Relaxed point defects in Zr7O11N2 (P1)

Each is one defect in a periodic cell, named by the atoms that it adds and removes. Nearby atoms may have rearranged, and its site needn't be the most stable one. Unless it was free, the lattice is the bulk crystal's, which may come from another functional.

Cl in place of one N atom (ClN7O44Zr28, charge +2), loosely relaxed in r2SCAN:
80
Lattice="5.6535 -1.7176 -7.5088 5.6558 -7.7042 0.0214 -10.5047 -7.7318 -0.0679" pbc="T T T"
Zr 11.269 -9.394 -7.475
Zr 0.575 -11.713 -7.315
Zr 2.973 -3.926 -7.203
O -0.478 -8.251 -7.141
O 4.461 -13.364 -6.976
O 7.53 -8.135 -6.853
O 6.897 -5.615 -6.947
O -3.354 -10.748 -6.767
O -3.28 -8.132 -6.673
O 4.839 -8.081 -6.683
O 4.676 -10.749 -6.627
O 1.946 -13.255 -6.367
O 4.407 -5.453 -6.393
O 2.209 -10.8 -6.189
Zr 0.581 -6.71 -6.233
O -0.257 -15.825 -6.145
Zr -1.81 -14.322 -6.133
O 2.224 -8.182 -6.109
O 4.705 -2.97 -6.034
Zr -1.804 -9.397 -5.778
Zr 6.247 -9.511 -5.706
O -0.28 -10.853 -5.581
O 2.238 -3.02 -5.505
Zr 3.578 -12.226 -5.383
Zr 6.105 -4.386 -5.373
Zr 3.858 -6.993 -5.143
Zr -4.357 -7.118 -5.001
O 2.166 -5.821 -4.984
O -0.293 -13.518 -4.903
O -2.811 -13.269 -4.601
Zr 1.234 -9.856 -4.644
O -0.2 -8.328 -4.562
O -0.362 -5.639 -4.614
Zr 3.84 -1.911 -4.412
O -2.478 -10.755 -4.271
O 7.912 -8.247 -4.344
O 5.706 -10.827 -4.17
O -2.729 -8.265 -4.209
O 5.214 -8.341 -4.166
O -2.88 -5.784 -3.904
O 5.196 -5.783 -3.935
O 2.995 -10.913 -3.786
O -5.045 -10.975 -3.729
Zr -1.204 -12.313 -3.472
N -5.308 -8.359 -3.489
Zr 1.302 -4.707 -3.496
Cl 2.514 -8.239 -3.325
Zr -1.234 -7.01 -3.146
Zr 6.828 -6.971 -3.115
O 0.532 -10.741 -2.891
Zr -3.627 -9.603 -2.813
O 2.993 -3.046 -2.812
Zr 4.865 -9.741 -2.584
O 0.504 -13.265 -2.344
O 2.938 -5.597 -2.333
N -2.072 -13.869 -2.153
Zr -5.91 -12.189 -2.228
Zr -3.504 -4.413 -2.237
N 0.403 -6.129 -2.093
O -1.817 -11.2 -1.813
O -1.452 -8.562 -1.766
O 0.593 -3.461 -1.809
O 0.854 -0.91 -1.782
Zr -5.874 -7.318 -1.649
O -4.683 -13.733 -1.392
O -4.242 -11.148 -1.379
O -2.234 -5.979 -1.38
O -1.825 -3.394 -1.373
Zr 2.177 -7.09 -1.157
N -4.135 -8.464 -1.046
N 3.897 -8.418 -0.92
Zr -0.255 -10.237 -0.833
Zr 2.236 -2.555 -0.814
Zr -2.84 -12.585 -0.626
O -6.783 -8.897 -0.641
Zr -0.46 -4.857 -0.631
O 1.216 -8.756 -0.413
N -6.657 -11.535 -0.251
N -4.239 -3.74 -0.246
Zr -2.46 -7.716 -0.055

Cl in place of one N atom (ClN7O44Zr28), loosely relaxed in r2SCAN:
80
Lattice="5.6535 -1.7176 -7.5088 5.6558 -7.7042 0.0214 -10.5047 -7.7318 -0.0679" pbc="T T T"
Zr -4.798 -9.402 -7.503
Zr 3.582 -9.351 -7.268
O -0.405 -8.182 -7.256
Zr 2.989 -3.928 -7.222
O 4.391 -13.251 -6.968
O 7.653 -8.383 -7.003
O -3.015 -8.308 -6.97
O 6.837 -5.736 -6.976
Zr 0.389 -12.15 -6.863
O -3.458 -10.879 -6.692
O 5.075 -10.745 -6.699
O 5.012 -7.972 -6.584
O 4.32 -5.487 -6.414
O 1.773 -13.595 -6.308
O 2.393 -10.938 -6.296
Zr -1.947 -14.492 -6.195
O 2.181 -8.156 -6.164
Zr 0.575 -6.679 -6.223
O 4.612 -2.982 -6.052
O -0.134 -15.819 -5.99
Zr -1.661 -9.369 -5.842
O -0.053 -10.689 -5.516
Zr 6.305 -9.368 -5.521
O 2.123 -3.11 -5.46
Zr 5.925 -4.56 -5.45
Zr 3.942 -11.891 -5.231
O -0.408 -13.293 -5.146
O 2.144 -5.853 -4.953
Zr 3.723 -7.179 -4.914
Zr 1.578 -9.627 -4.673
O -2.906 -13.314 -4.648
O -0.219 -8.264 -4.606
O -0.299 -5.621 -4.616
Zr -4.495 -6.939 -4.523
O 7.919 -8.209 -4.421
Zr 3.844 -1.891 -4.435
O -2.322 -10.728 -4.332
O 5.478 -10.864 -4.151
O -2.865 -8.295 -4.232
O 5.419 -8.253 -3.943
O -2.757 -5.755 -3.867
O 5.093 -5.765 -3.884
O -4.922 -11.018 -3.776
O 2.844 -10.974 -3.661
Zr -1.164 -12.234 -3.504
Zr 1.303 -4.659 -3.491
N 2.65 -8.282 -3.4
N -5.496 -8.419 -3.318
Zr -1.202 -7.012 -3.131
Zr 6.763 -6.875 -3.043
Zr -3.485 -9.828 -2.919
O 0.448 -10.918 -2.832
Zr 4.263 -9.582 -2.819
O 3.05 -2.981 -2.802
O 0.541 -13.549 -2.714
O 2.931 -5.548 -2.373
N -2.07 -13.642 -2.198
Zr -5.944 -12.127 -2.206
N 0.406 -6.113 -2.139
Zr -3.556 -4.535 -2.148
O -2.002 -11.063 -1.867
O 0.616 -3.414 -1.836
O -1.34 -8.523 -1.697
Zr -6.353 -7.336 -1.63
Zr 2.236 -7.297 -1.55
O 1.317 -0.659 -1.628
O -4.688 -13.643 -1.382
O -1.898 -3.383 -1.392
O -2.153 -5.967 -1.292
O -4.375 -10.962 -1.233
Cl -4.028 -8.082 -1.107
N 4.053 -8.421 -1.003
Zr -0.239 -10.254 -0.925
O 1.429 -9.027 -0.809
Zr 2.147 -2.515 -0.801
Zr -0.454 -4.778 -0.68
Zr -2.898 -12.469 -0.508
O -6.748 -8.938 -0.386
N -6.777 -11.63 -0.257
N -4.281 -3.87 -0.264

Cl in place of one N atom (ClN7O44Zr28, charge -2), loosely relaxed in r2SCAN:
80
Lattice="5.6535 -1.7176 -7.5088 5.6558 -7.7042 0.0214 -10.5047 -7.7318 -0.0679" pbc="T T T"
Zr 0.575 -11.765 -7.323
O -0.509 -8.21 -7.186
Zr 3.018 -3.863 -7.229
O 6.896 -5.73 -6.987
O 4.416 -13.268 -6.865
O 7.549 -8.163 -6.813
O 4.76 -10.674 -6.659
O -3.241 -8.187 -6.7
O 4.824 -8.066 -6.695
O 1.667 -13.429 -6.568
O -3.246 -10.767 -6.599
O 4.319 -5.502 -6.426
Zr 0.595 -6.738 -6.295
O -0.259 -15.828 -6.162
Zr -1.807 -14.305 -6.127
O 2.297 -10.956 -6.149
O 2.204 -8.275 -6.097
O 4.625 -2.927 -6.027
Zr 6.272 -9.456 -5.697
Zr -1.754 -9.371 -5.726
O -0.241 -10.869 -5.62
Zr 5.979 -4.451 -5.559
O 2.218 -2.986 -5.485
Zr 3.846 -7.028 -5.158
Zr 1.313 -14.799 -5.066
Zr 3.945 -11.997 -5.088
O 2.155 -5.853 -5.021
O -0.328 -13.536 -4.863
Zr 1.27 -9.879 -4.667
O -2.849 -13.162 -4.63
O -0.192 -8.398 -4.594
O -0.316 -5.837 -4.647
O 7.938 -8.173 -4.352
Zr 3.853 -1.867 -4.394
O 5.61 -10.93 -4.281
O -2.733 -8.168 -4.229
O -2.269 -10.61 -4.102
O 5.241 -8.374 -4.148
O -2.997 -5.673 -4.05
O 5.129 -5.786 -3.972
O -4.966 -10.971 -3.826
O 3.014 -10.73 -3.71
N -5.283 -8.339 -3.485
Zr 1.16 -4.853 -3.467
Zr -1.176 -12.296 -3.448
Cl 2.442 -8.161 -3.34
Zr -1.317 -6.891 -3.092
Zr 6.816 -6.9 -3.129
O 0.551 -10.766 -2.907
Zr -3.594 -9.543 -2.817
O 3.122 -2.909 -2.757
Zr 4.905 -9.701 -2.417
O 2.91 -5.525 -2.364
Zr -5.912 -12.126 -2.285
O -5.135 -5.571 -2.33
Zr -3.446 -4.423 -2.3
N -2.067 -13.867 -2.185
N 0.42 -6.314 -2.025
O 0.687 -3.517 -1.936
O -1.563 -8.619 -1.785
O 1.001 -0.839 -1.823
O -1.74 -11.284 -1.727
Zr -5.908 -7.33 -1.669
O -4.219 -11.106 -1.471
O -4.67 -13.7 -1.433
O -2.351 -6.038 -1.323
O -1.901 -3.346 -1.324
Zr 2.216 -7.024 -1.151
N -4.171 -8.464 -1.004
N 3.907 -8.331 -1.013
Zr -0.229 -10.249 -0.803
Zr 2.153 -2.517 -0.784
Zr -0.515 -4.832 -0.737
Zr -2.858 -12.573 -0.585
O -6.805 -8.889 -0.637
O 1.288 -8.767 -0.458
N -6.676 -11.541 -0.265
N -4.262 -3.744 -0.248
Zr -2.47 -7.782 -0.055
Zr 0.015 -0.083 -0.006

Cl in place of one N atom (ClN7O44Zr28, charge -4), loosely relaxed in r2SCAN:
80
Lattice="5.6535 -1.7176 -7.5088 5.6558 -7.7042 0.0214 -10.5047 -7.7318 -0.0679" pbc="T T T"
Zr 0.574 -11.776 -7.324
O -0.531 -8.194 -7.192
Zr 2.996 -3.859 -7.214
O 6.914 -5.741 -7.053
O 4.399 -13.266 -6.827
O 7.608 -8.205 -6.849
O 4.814 -10.671 -6.662
O -3.243 -8.2 -6.692
O 4.811 -8.121 -6.737
O 1.645 -13.45 -6.587
O -3.23 -10.795 -6.575
O 4.295 -5.506 -6.461
Zr 0.612 -6.745 -6.282
O -0.264 -15.848 -6.148
Zr -1.862 -14.311 -6.118
O 2.322 -10.967 -6.143
O 2.2 -8.278 -6.119
O 4.643 -2.983 -6.036
Zr -1.769 -9.382 -5.71
O -0.225 -10.847 -5.642
Zr 6.295 -9.242 -5.579
Zr 5.965 -4.572 -5.547
O 2.214 -2.911 -5.547
Zr 1.291 -14.796 -5.074
Zr 3.999 -11.962 -5.08
Zr 3.915 -7.019 -5.147
O 2.177 -5.801 -5.03
O -0.342 -13.531 -4.875
Zr 1.282 -9.877 -4.668
O -2.831 -13.1 -4.599
O -0.197 -8.4 -4.597
O -0.297 -5.826 -4.634
Zr 3.871 -1.904 -4.425
O 5.642 -10.899 -4.262
O 7.955 -8.198 -4.321
O -2.748 -8.153 -4.229
O -2.222 -10.576 -4.062
O -2.995 -5.651 -4.078
O 5.146 -8.393 -4.008
O 4.989 -5.669 -3.854
O -4.947 -10.929 -3.828
O 3.028 -10.702 -3.705
N -5.299 -8.326 -3.485
Zr 1.189 -4.848 -3.462
Zr -1.168 -12.306 -3.426
Cl 2.415 -8.106 -3.395
Zr 6.738 -6.886 -3.215
Zr -1.323 -6.881 -3.095
O 0.559 -10.79 -2.936
Zr -3.612 -9.523 -2.819
O 3.105 -2.931 -2.793
Zr 4.91 -9.729 -2.376
Zr -5.907 -12.111 -2.267
O -5.123 -5.588 -2.346
O 2.876 -5.495 -2.294
Zr -3.438 -4.429 -2.315
N -2.077 -13.874 -2.201
N 0.404 -6.32 -2.036
O 0.689 -3.538 -1.931
O -1.567 -8.626 -1.787
O 1.015 -0.836 -1.823
O -1.71 -11.31 -1.7
Zr -5.938 -7.328 -1.681
O -4.197 -11.106 -1.475
O -4.669 -13.701 -1.423
O -2.371 -6.058 -1.338
O -1.923 -3.359 -1.314
Zr 2.21 -7.064 -1.182
N -4.175 -8.464 -1.003
N 3.926 -8.343 -1.009
Zr -0.224 -10.249 -0.775
Zr 2.138 -2.507 -0.786
O -6.796 -8.899 -0.654
Zr -0.528 -4.846 -0.75
Zr -2.85 -12.607 -0.594
O 1.333 -8.86 -0.636
N -6.674 -11.526 -0.236
N -4.282 -3.787 -0.248
Zr -2.45 -7.799 -0.044
Zr 0.034 -0.114 -0.004

Cl in place of one N atom (ClN7O44Zr28, charge -3, atomic moments summing to 0.8 μB), loosely relaxed in r2SCAN:
80
Lattice="5.6535 -1.7176 -7.5088 5.6558 -7.7042 0.0214 -10.5047 -7.7318 -0.0679" pbc="T T T"
Zr 0.569 -11.766 -7.325
O -0.507 -8.215 -7.186
Zr 3.03 -3.836 -7.243
O 6.898 -5.731 -6.996
O 4.406 -13.272 -6.856
O 7.556 -8.175 -6.805
O 4.771 -10.679 -6.656
O -3.233 -8.18 -6.699
O 4.825 -8.077 -6.705
O 1.657 -13.432 -6.574
O -3.241 -10.764 -6.594
O 4.32 -5.483 -6.425
Zr 0.6 -6.741 -6.293
O -0.254 -15.818 -6.157
Zr -1.812 -14.302 -6.136
O 2.301 -10.963 -6.149
O 2.197 -8.288 -6.104
O 4.635 -2.908 -6.032
Zr -1.753 -9.376 -5.73
Zr 6.271 -9.438 -5.668
O -0.238 -10.872 -5.621
Zr 5.972 -4.457 -5.566
O 2.216 -2.983 -5.477
Zr 3.844 -7.027 -5.172
Zr 1.312 -14.798 -5.064
Zr 3.952 -11.995 -5.077
O 2.152 -5.856 -5.023
O -0.331 -13.534 -4.865
Zr 1.274 -9.887 -4.664
O -2.855 -13.161 -4.628
O -0.192 -8.409 -4.592
O -0.32 -5.842 -4.645
Zr 3.85 -1.866 -4.403
O 5.607 -10.935 -4.274
O 7.943 -8.162 -4.348
O -2.735 -8.175 -4.234
O -2.262 -10.611 -4.098
O 5.243 -8.365 -4.139
O -3.004 -5.676 -4.056
O 5.116 -5.772 -3.962
O -4.964 -10.963 -3.832
O 3.01 -10.727 -3.702
N -5.283 -8.334 -3.485
Zr 1.162 -4.86 -3.459
Zr -1.173 -12.299 -3.444
Cl 2.449 -8.152 -3.35
Zr -1.32 -6.895 -3.087
Zr 6.808 -6.897 -3.125
O 0.548 -10.773 -2.91
Zr -3.597 -9.543 -2.821
O 3.131 -2.894 -2.756
Zr 4.903 -9.699 -2.401
O 2.902 -5.508 -2.352
Zr -5.92 -12.125 -2.292
O -5.139 -5.577 -2.333
Zr -3.44 -4.431 -2.294
N -2.066 -13.865 -2.184
N 0.415 -6.322 -2.036
O 0.691 -3.525 -1.935
O -1.564 -8.63 -1.788
O 1.037 -0.827 -1.812
O -1.738 -11.287 -1.724
Zr -5.909 -7.332 -1.67
O -4.219 -11.106 -1.475
O -4.661 -13.689 -1.432
O -2.377 -6.065 -1.332
O -1.915 -3.347 -1.313
Zr 2.208 -7.038 -1.146
N -4.172 -8.47 -1.007
N 3.927 -8.293 -1.022
Zr -0.222 -10.256 -0.792
Zr 2.137 -2.51 -0.786
Zr -0.532 -4.842 -0.749
Zr -2.858 -12.57 -0.586
O -6.802 -8.886 -0.631
O 1.293 -8.794 -0.49
N -6.673 -11.534 -0.262
N -4.271 -3.768 -0.251
Zr -2.465 -7.793 -0.056
Zr 0.02 -0.07 -0.019

Cl in place of one N atom (ClN7O44Zr28, charge -1, atomic moments summing to 0.7 μB), loosely relaxed in r2SCAN:
80
Lattice="5.6535 -1.7176 -7.5088 5.6558 -7.7042 0.0214 -10.5047 -7.7318 -0.0679" pbc="T T T"
Zr 11.281 -9.407 -7.474
Zr 0.597 -11.786 -7.293
O -0.558 -8.171 -7.198
Zr 2.936 -3.901 -7.182
O 6.903 -5.647 -6.989
O 4.394 -13.255 -6.846
O 7.539 -8.149 -6.826
O -3.387 -10.795 -6.717
O -3.259 -8.198 -6.661
O 4.814 -8.081 -6.688
O 1.664 -13.457 -6.556
O 4.759 -10.674 -6.634
O 4.427 -5.458 -6.389
Zr 0.587 -6.745 -6.271
O -0.279 -15.843 -6.148
Zr -1.827 -14.308 -6.132
O 2.291 -10.964 -6.108
O 2.177 -8.259 -6.111
O 4.659 -2.972 -6.064
Zr -1.765 -9.395 -5.724
Zr 6.262 -9.41 -5.679
O -0.255 -10.882 -5.611
O 2.222 -2.949 -5.476
Zr 6.027 -4.457 -5.433
Zr 3.821 -7.004 -5.164
Zr 3.963 -12.008 -5.068
Zr 1.317 -14.79 -5.015
O 2.177 -5.773 -5.026
O -0.34 -13.55 -4.87
O -2.85 -13.219 -4.602
Zr 1.252 -9.89 -4.645
O -0.23 -8.424 -4.608
O -0.294 -5.833 -4.618
Zr 3.85 -1.901 -4.42
O 5.637 -10.926 -4.276
O 7.906 -8.208 -4.331
O -2.36 -10.676 -4.165
O -2.736 -8.191 -4.197
O 5.186 -8.387 -4.138
O -2.987 -5.674 -4.035
O 5.149 -5.802 -3.912
O -5.012 -10.973 -3.8
O 3.047 -10.695 -3.669
N -5.307 -8.359 -3.472
Zr -1.188 -12.33 -3.441
Cl 2.39 -8.112 -3.373
Zr 1.182 -4.843 -3.408
Zr 6.807 -6.968 -3.077
Zr -1.309 -6.9 -3.084
O 0.551 -10.785 -2.911
Zr -3.613 -9.549 -2.801
O 3.073 -2.954 -2.765
Zr 4.786 -9.787 -2.534
Zr -5.899 -12.16 -2.258
O -5.136 -5.59 -2.349
O 2.911 -5.527 -2.298
Zr -3.447 -4.433 -2.258
N -2.086 -13.897 -2.165
N 0.433 -6.323 -2.006
O -1.56 -8.634 -1.776
O 0.598 -3.443 -1.848
O 0.887 -0.901 -1.756
O -1.73 -11.301 -1.739
Zr -5.906 -7.331 -1.651
O -4.201 -11.138 -1.46
O -4.695 -13.732 -1.375
O -2.373 -6.077 -1.328
O -1.903 -3.355 -1.248
Zr 2.212 -7.084 -1.142
N -4.182 -8.488 -0.988
N 3.937 -8.442 -0.973
Zr -0.256 -10.243 -0.785
Zr 2.24 -2.55 -0.806
Zr -0.545 -4.896 -0.73
O -6.819 -8.875 -0.592
Zr -2.81 -12.579 -0.549
O 1.273 -8.803 -0.451
N -6.654 -11.543 -0.253
N -4.285 -3.772 -0.243
Zr -2.479 -7.795 -0.032

Cl in place of one N atom (ClN7O44Zr28, charge +1, atomic moments summing to 0.7 μB), loosely relaxed in r2SCAN:
80
Lattice="5.6535 -1.7176 -7.5088 5.6558 -7.7042 0.0214 -10.5047 -7.7318 -0.0679" pbc="T T T"
Zr -4.815 -9.408 -7.511
Zr 3.571 -9.345 -7.314
O -0.429 -8.174 -7.268
Zr 2.983 -3.945 -7.222
O 4.391 -13.25 -6.97
O 7.649 -8.373 -7.027
O -3.051 -8.307 -6.974
O 6.834 -5.734 -7.002
Zr 0.387 -12.159 -6.905
O -3.453 -10.874 -6.697
O 5.035 -10.724 -6.704
O 4.984 -7.988 -6.592
O 4.327 -5.492 -6.417
O 1.794 -13.559 -6.324
Zr -1.938 -14.485 -6.209
O 2.439 -10.872 -6.19
Zr 0.585 -6.705 -6.242
O 2.191 -8.185 -6.132
O 4.613 -2.986 -6.058
O -0.143 -15.813 -5.998
Zr -1.685 -9.397 -5.891
O -0.06 -10.687 -5.58
Zr 6.361 -9.372 -5.576
Zr 5.934 -4.554 -5.461
O 2.132 -3.115 -5.467
O -0.4 -13.291 -5.168
Zr 3.938 -11.962 -5.231
O 2.148 -5.837 -4.983
Zr 3.717 -7.146 -4.924
O -2.901 -13.317 -4.665
Zr 1.508 -9.657 -4.614
O -0.217 -8.297 -4.601
Zr -4.492 -6.945 -4.554
O -0.29 -5.666 -4.625
O 7.924 -8.219 -4.436
Zr 3.865 -1.892 -4.434
O -2.309 -10.727 -4.339
O 5.444 -10.873 -4.206
O -2.86 -8.288 -4.243
O 5.401 -8.289 -4.025
O 5.096 -5.778 -3.892
O -2.749 -5.741 -3.893
O -4.915 -11.023 -3.786
O 2.899 -10.937 -3.658
Zr -1.185 -12.262 -3.525
Zr 1.282 -4.675 -3.501
N 2.711 -8.308 -3.422
N -5.459 -8.421 -3.33
Zr -1.217 -7.036 -3.153
Zr 6.741 -6.906 -3.063
O 0.461 -10.892 -2.88
Zr -3.466 -9.823 -2.927
Zr 4.329 -9.584 -2.758
O 3.052 -2.974 -2.806
O 0.551 -13.543 -2.73
O 2.915 -5.552 -2.393
N -2.09 -13.688 -2.223
Zr -5.946 -12.136 -2.228
Zr -3.548 -4.519 -2.176
N 0.392 -6.14 -2.146
O -1.98 -11.109 -1.879
O 0.595 -3.434 -1.87
O -1.411 -8.559 -1.728
Zr -6.324 -7.317 -1.662
O 1.161 -0.719 -1.664
Zr 2.227 -7.315 -1.577
O -4.7 -13.659 -1.397
O -1.892 -3.402 -1.38
O -4.362 -10.995 -1.258
O -2.187 -5.995 -1.311
N 4.012 -8.44 -0.985
Cl -4.093 -8.197 -1.006
Zr -0.247 -10.263 -0.925
O 1.4 -9.017 -0.795
Zr 2.131 -2.523 -0.827
Zr -0.455 -4.8 -0.686
Zr -2.905 -12.493 -0.528
O -6.819 -8.9 -0.435
N -6.776 -11.619 -0.274
N -4.295 -3.881 -0.293

Cl in place of one N atom (ClN7O44Zr28, charge +2), relaxed in HSE06:
80
Lattice="5.6535 -1.7176 -7.5088 5.6558 -7.7042 0.0214 -10.5047 -7.7318 -0.0679" pbc="T T T"
Zr -4.82 -9.402 -7.503
Zr 3.582 -9.325 -7.381
O -0.435 -8.171 -7.258
Zr 2.989 -3.94 -7.207
O 4.397 -13.231 -6.957
O 7.614 -8.352 -7.038
O 6.831 -5.714 -6.995
Zr 0.332 -12.173 -6.938
O -3.075 -8.274 -6.927
O -3.451 -10.862 -6.707
O 5.026 -10.667 -6.716
O 4.901 -8.02 -6.522
O 4.349 -5.473 -6.395
O 1.833 -13.432 -6.305
Zr -1.947 -14.484 -6.196
Zr 0.604 -6.712 -6.241
O 2.585 -10.672 -6.054
O 2.239 -8.155 -6.087
O -0.151 -15.796 -5.983
O 4.625 -2.969 -6.039
Zr -1.684 -9.386 -5.88
O -0.039 -10.671 -5.629
Zr 6.385 -9.372 -5.575
O 2.148 -3.086 -5.47
Zr 5.956 -4.527 -5.45
O -0.405 -13.291 -5.176
Zr 3.91 -12.007 -5.225
O 2.141 -5.785 -5
Zr 3.688 -7.059 -4.867
O -2.894 -13.319 -4.655
Zr 1.48 -9.655 -4.552
O -0.22 -8.3 -4.582
Zr -4.49 -6.94 -4.562
O -0.282 -5.683 -4.614
O 7.92 -8.223 -4.436
Zr 3.88 -1.888 -4.415
O -2.311 -10.727 -4.333
O 5.408 -10.878 -4.237
O -2.853 -8.285 -4.228
O 5.371 -8.31 -4.05
O 5.127 -5.776 -3.883
O -2.736 -5.734 -3.887
O -4.927 -11.018 -3.774
O 2.908 -10.93 -3.613
Zr -1.207 -12.281 -3.515
Zr 1.249 -4.68 -3.481
N 2.751 -8.325 -3.428
N -5.419 -8.413 -3.324
Zr -1.219 -7.032 -3.156
Zr 6.741 -6.931 -3.059
O 0.452 -10.887 -2.878
Zr -3.471 -9.817 -2.925
O 3.044 -2.986 -2.803
O 0.557 -13.535 -2.736
Zr 4.358 -9.589 -2.71
O 2.92 -5.589 -2.445
N -2.095 -13.719 -2.208
Zr -5.956 -12.148 -2.233
Zr -3.551 -4.502 -2.17
N 0.378 -6.14 -2.123
O -1.977 -11.125 -1.871
O 0.576 -3.446 -1.867
O -1.464 -8.557 -1.726
Zr -6.282 -7.295 -1.659
O 1.074 -0.75 -1.671
Zr 2.226 -7.324 -1.568
O -4.699 -13.665 -1.392
O -4.378 -11.032 -1.263
O -2.197 -5.999 -1.306
O -1.886 -3.413 -1.342
N 3.989 -8.443 -0.958
Zr -0.249 -10.261 -0.908
Cl -4.141 -8.319 -0.894
O 1.403 -9.026 -0.808
Zr 2.118 -2.514 -0.838
Zr -0.451 -4.796 -0.648
Zr -2.921 -12.489 -0.517
O -6.849 -8.896 -0.482
N -6.801 -11.627 -0.278
N -4.31 -3.876 -0.297

Cl in place of one N atom (ClN7O44Zr28, charge +1, atomic moments summing to 0.6 μB), loosely relaxed in HSE06:
80
Lattice="5.6535 -1.7176 -7.5088 5.6558 -7.7042 0.0214 -10.5047 -7.7318 -0.0679" pbc="T T T"
Zr -4.808 -9.412 -7.513
Zr 3.568 -9.344 -7.308
O -0.43 -8.172 -7.268
Zr 2.993 -3.935 -7.23
O 4.389 -13.242 -6.968
O 7.643 -8.364 -7.034
O -3.048 -8.309 -6.968
O 6.837 -5.724 -6.996
Zr 0.38 -12.163 -6.909
O -3.456 -10.879 -6.704
O 5.033 -10.718 -6.705
O 4.975 -7.988 -6.589
O 4.332 -5.486 -6.421
O 1.783 -13.549 -6.329
Zr -1.943 -14.484 -6.208
O 2.442 -10.866 -6.183
Zr 0.587 -6.702 -6.243
O 2.194 -8.184 -6.125
O 4.619 -2.981 -6.054
O -0.143 -15.811 -5.993
Zr -1.68 -9.392 -5.885
O -0.058 -10.684 -5.595
Zr 6.358 -9.374 -5.575
Zr 5.934 -4.554 -5.459
O 2.138 -3.098 -5.483
O -0.403 -13.289 -5.17
Zr 3.941 -11.957 -5.232
O 2.142 -5.843 -4.979
Zr 3.711 -7.147 -4.918
O -2.901 -13.32 -4.66
Zr 1.508 -9.659 -4.615
O -0.221 -8.295 -4.601
Zr -4.496 -6.943 -4.553
O -0.294 -5.667 -4.625
O 7.917 -8.224 -4.445
Zr 3.866 -1.887 -4.433
O -2.307 -10.724 -4.334
O 5.444 -10.878 -4.212
O -2.865 -8.291 -4.236
O 5.398 -8.289 -4.023
O 5.102 -5.782 -3.894
O -2.748 -5.738 -3.891
O -4.921 -11.026 -3.784
O 2.895 -10.94 -3.661
Zr -1.193 -12.27 -3.518
Zr 1.271 -4.691 -3.494
N 2.708 -8.313 -3.422
N -5.455 -8.417 -3.33
Zr -1.22 -7.036 -3.147
Zr 6.745 -6.913 -3.061
O 0.461 -10.9 -2.876
Zr -3.474 -9.829 -2.933
Zr 4.315 -9.584 -2.77
O 3.058 -2.976 -2.806
O 0.549 -13.539 -2.735
O 2.917 -5.559 -2.391
N -2.084 -13.701 -2.219
Zr -5.951 -12.138 -2.225
Zr -3.549 -4.516 -2.176
N 0.389 -6.144 -2.147
O -1.979 -11.115 -1.88
O 0.607 -3.451 -1.864
O -1.406 -8.555 -1.72
Zr -6.307 -7.314 -1.657
O 1.159 -0.719 -1.66
Zr 2.231 -7.317 -1.574
O -4.691 -13.654 -1.403
O -1.893 -3.4 -1.383
O -4.364 -10.996 -1.257
O -2.177 -5.987 -1.313
N 4.013 -8.441 -0.989
Cl -4.079 -8.198 -1.017
Zr -0.246 -10.262 -0.923
O 1.408 -9.021 -0.8
Zr 2.134 -2.52 -0.829
Zr -0.455 -4.8 -0.68
Zr -2.907 -12.496 -0.524
O -6.814 -8.903 -0.446
N -6.779 -11.616 -0.271
N -4.301 -3.88 -0.297

Cl in place of one N atom (ClN7O44Zr28), loosely relaxed in HSE06:
80
Lattice="5.6535 -1.7176 -7.5088 5.6558 -7.7042 0.0214 -10.5047 -7.7318 -0.0679" pbc="T T T"
Zr -4.801 -9.404 -7.501
O -0.408 -8.174 -7.257
Zr 3.589 -9.348 -7.25
Zr 2.998 -3.921 -7.231
O 4.387 -13.239 -6.967
O 7.647 -8.368 -7.011
O -3.022 -8.308 -6.96
O 6.838 -5.725 -6.971
Zr 0.384 -12.158 -6.865
O -3.467 -10.882 -6.703
O 5.078 -10.742 -6.7
O 5.006 -7.968 -6.577
O 4.326 -5.481 -6.419
O 1.765 -13.596 -6.313
O 2.4 -10.933 -6.293
O 2.18 -8.152 -6.161
Zr 0.573 -6.672 -6.223
Zr 8.551 -6.756 -6.129
O 4.616 -2.98 -6.05
O -0.138 -15.818 -5.979
Zr -1.653 -9.362 -5.838
O -0.046 -10.678 -5.532
Zr 6.305 -9.367 -5.523
O 2.129 -3.089 -5.478
Zr 5.926 -4.559 -5.45
Zr 3.953 -11.877 -5.23
O -0.413 -13.294 -5.147
Zr 3.718 -7.184 -4.909
O 2.137 -5.861 -4.949
Zr 1.591 -9.629 -4.681
O -2.908 -13.316 -4.643
O -0.22 -8.261 -4.611
O -0.303 -5.62 -4.615
Zr -4.498 -6.938 -4.519
O 7.917 -8.211 -4.428
Zr 3.845 -1.889 -4.436
O -2.31 -10.724 -4.33
O 5.482 -10.862 -4.153
O -2.867 -8.297 -4.222
O 5.416 -8.255 -3.943
O -2.755 -5.757 -3.867
O 5.098 -5.767 -3.889
O -4.924 -11.023 -3.777
O 2.842 -10.977 -3.66
Zr -1.168 -12.246 -3.497
Zr 1.29 -4.68 -3.481
N 2.646 -8.284 -3.399
N -5.495 -8.42 -3.317
Zr -1.202 -7.014 -3.126
Zr 6.764 -6.879 -3.042
Zr -3.487 -9.836 -2.926
O 0.448 -10.932 -2.828
Zr 4.252 -9.58 -2.828
O 3.061 -2.983 -2.802
O 0.54 -13.549 -2.717
O 2.933 -5.552 -2.369
N -2.071 -13.65 -2.193
Zr -5.946 -12.129 -2.206
N 0.402 -6.117 -2.138
Zr -3.555 -4.536 -2.148
O -1.999 -11.076 -1.868
O 0.63 -3.437 -1.832
O -1.338 -8.517 -1.686
Zr -6.344 -7.329 -1.628
O 1.296 -0.658 -1.623
Zr 2.236 -7.299 -1.546
O -4.678 -13.641 -1.386
O -1.897 -3.381 -1.395
O -2.146 -5.966 -1.292
O -4.377 -10.963 -1.235
Cl -4.019 -8.085 -1.116
N 4.05 -8.424 -1.001
Zr -0.236 -10.253 -0.927
O 1.436 -9.031 -0.81
Zr 2.149 -2.51 -0.805
Zr -0.454 -4.779 -0.675
Zr -2.902 -12.471 -0.505
O -6.745 -8.935 -0.396
N -6.783 -11.626 -0.259
N -4.29 -3.872 -0.27
